Relaxed crystal structures

Sr2MgIrO6 (Fm-3m), relaxed in r2SCAN:
{"group": "Fm-3m", "cell": {"a": 7.889}, "sites": [["Sr", "8c", 0.25, 0.25, 0.25], ["Mg", "4a", 0, 0, 0], ["Ir", "4b", 0.5, 0.5, 0.5], ["O", "24e", 0.257, 0, 0]]}

Sr2ScRuO6 (Fm-3m), relaxed in r2SCAN:
{"group": "Fm-3m", "cell": {"a": 7.987}, "sites": [["Sr", "8c", 0.25, 0.25, 0.25], ["Sc", "4a", 0, 0, 0], ["Ru", "4b", 0.5, 0.5, 0.5], ["O", "24e", 0.2576, 0, 0]]}

Sr2GaRuO6 (P4/mmm), relaxed in r2SCAN:
{"group": "P4/mmm", "cell": {"a": 5.554, "c": 3.86}, "sites": [["Sr", "2e", 0, 0.5, 0.5], ["Ru", "1a", 0, 0, 0], ["Ga", "1c", 0.5, 0.5, 0], ["O", "1b", 0, 0, 0.5], ["O", "1d", 0.5, 0.5, 0.5], ["O", "4j", 0.246, 0.246, 0]]}

Sr2GaOsO6 (P4/mmm), relaxed in r2SCAN:
{"group": "P4/mmm", "cell": {"a": 5.587, "c": 3.85}, "sites": [["Sr", "2e", 0, 0.5, 0.5], ["Os", "1a", 0, 0, 0], ["Ga", "1c", 0.5, 0.5, 0], ["O", "1b", 0, 0, 0.5], ["O", "1d", 0.5, 0.5, 0.5], ["O", "4j", 0.2466, 0.2466, 0]]}

Sr2GaOsO6 (Cmmm), relaxed in r2SCAN:
{"group": "Cmmm", "cell": {"a": 15.675, "b": 7.959, "c": 3.855}, "sites": [["Sr", "4j", 0, 0.2756, 0.5], ["Sr", "4f", 0.25, 0.25, 0.5], ["Os", "4g", 0.1242, 0, 0], ["Ga", "4g", 0.376, 0, 0], ["O", "2a", 0, 0, 0], ["O", "2b", 0.5, 0, 0], ["O", "4g", 0.2466, 0, 0], ["O", "8p", 0.1255, 0.2457, 0], ["O", "4h", 0.1238, 0, 0.5], ["O", "4h", 0.3718, 0, 0.5]]}

Sr2GaOsO6 (P4/mmm), relaxed in r2SCAN:
{"group": "P4/mmm", "cell": {"a": 3.864, "c": 8.071}, "sites": [["Sr", "2h", 0.5, 0.5, 0.2784], ["Os", "1a", 0, 0, 0], ["Ga", "1b", 0, 0, 0.5], ["O", "2f", 0, 0.5, 0], ["O", "2e", 0, 0.5, 0.5], ["O", "2g", 0, 0, 0.2423]]}

Sr2ScOsO6 (P4/mmm), relaxed in r2SCAN:
{"group": "P4/mmm", "cell": {"a": 3.979, "c": 8.119}, "sites": [["Sr", "2h", 0.5, 0.5, 0.2756], ["Os", "1a", 0, 0, 0], ["Sc", "1b", 0, 0, 0.5], ["O", "2f", 0, 0.5, 0], ["O", "2e", 0, 0.5, 0.5], ["O", "2g", 0, 0, 0.2372]]}

Sr2GaOsO6 (P4/mmm), relaxed in r2SCAN:
{"group": "P4/mmm", "cell": {"a": 3.896, "c": 7.975}, "sites": [["Sr", "2h", 0.5, 0.5, 0.2759], ["Os", "1a", 0, 0, 0], ["Ga", "1b", 0, 0, 0.5], ["O", "2f", 0, 0.5, 0], ["O", "2e", 0, 0.5, 0.5], ["O", "2g", 0, 0, 0.2419]]}

Sr2AlOsO6 (Cmmm), relaxed in r2SCAN:
{"group": "Cmmm", "cell": {"a": 15.447, "b": 7.798, "c": 3.839}, "sites": [["Sr", "4j", 0, 0.2755, 0.5], ["Sr", "4f", 0.25, 0.25, 0.5], ["Os", "4g", 0.1258, 0, 0], ["Al", "4g", 0.3774, 0, 0], ["O", "2a", 0, 0, 0], ["O", "2b", 0.5, 0, 0], ["O", "4g", 0.2501, 0, 0], ["O", "8p", 0.1261, 0.251, 0], ["O", "4h", 0.1253, 0, 0.5], ["O", "4h", 0.3736, 0, 0.5]]}

Sr2GaOsO6 (P4/mmm), relaxed in HSE06:
{"group": "P4/mmm", "cell": {"a": 5.578, "c": 3.851}, "sites": [["Sr", "2e", 0, 0.5, 0.5], ["Os", "1a", 0, 0, 0], ["Ga", "1c", 0.5, 0.5, 0], ["O", "1b", 0, 0, 0.5], ["O", "1d", 0.5, 0.5, 0.5], ["O", "4j", 0.2453, 0.2453, 0]]}

Sr2InOsO6 (P21/c), relaxed in r2SCAN:
{"group": "P2_1/n", "cell": {"a": 5.701, "b": 5.718, "c": 8.059, "beta": 89.83}, "sites": [["Sr", "4e", 1.0063, 0.0318, 0.2502], ["In", "2c", 0.5, 0, 0.5], ["Os", "2b", 0.5, 0, 0], ["O", "4e", 0.2972, 0.2739, 0.0376], ["O", "4e", 0.227, 0.7951, 0.0361], ["O", "4e", -0.07, 0.4855, 0.2614]]}
